Relaxed point defects in Ba2AgAs2Cu (Pmma)

Each is one defect in a periodic cell, named by the atoms that it adds and removes. Nearby atoms may have rearranged, and its site needn't be the most stable one. Unless it was free, the lattice is the bulk crystal's, which may come from another functional.

One Ag vacancy (Ag7As16Ba16Cu8), relaxed in r2SCAN+rVV10:
47
Lattice="0 8.9112 7.7435 -9.0668 0 -7.7435 -18.1336 -17.8225 -15.487" pbc="T T T"
Ba -22.754 -15.67 -19.407
As -24.934 -13.391 -17.991
Cu -24.934 -11.175 -16.791
As -20.387 -15.598 -16.669
As -20.414 -11.136 -16.669
Ba -18.14 -8.911 -15.484
Ba -27.122 -8.911 -15.428
Ba -22.746 -8.911 -15.428
Cu -20.409 -11.141 -14.186
As -20.4 -8.911 -12.997
Ag -15.867 -13.371 -12.908
Ag -15.867 -8.911 -12.885
Ba -18.134 -11.149 -11.607
Ba -13.6 -11.149 -11.607
Ba -18.134 -6.673 -11.607
Ba -13.6 -6.673 -11.607
Ag -20.4 -4.456 -10.359
Ag -20.389 -8.911 -10.332
As -15.867 -8.911 -10.235
As -15.867 -4.432 -10.248
Cu -15.867 -6.647 -9.048
Cu -15.867 -2.205 -9.026
As -11.347 -6.686 -8.926
As -11.32 -2.225 -8.926
Ba -18.128 -4.444 -7.756
Ba -13.606 -4.444 -7.756
Ba -13.594 0 -7.74
As -15.867 -6.671 -6.59
As -15.867 -2.224 -6.548
Cu -11.342 -6.682 -6.443
Cu -11.325 -2.229 -6.443
As -11.334 -4.456 -5.258
As -11.334 0 -5.254
Ag -6.8 -4.451 -5.164
Ba -8.98 -2.152 -3.921
Ba -4.621 -2.152 -3.921
Ba -8.98 2.152 -3.921
Ag -11.345 0 -2.588
Ag -11.334 4.456 -2.615
As -6.8 0 -2.442
Cu -6.8 2.205 -1.283
Ba -9.061 4.444 -0.013
Ba -4.539 4.444 -0.013
As -6.8 2.224 1.195
As -6.8 6.671 1.154
Cu -2.258 2.229 1.301
As -2.267 4.456 2.485
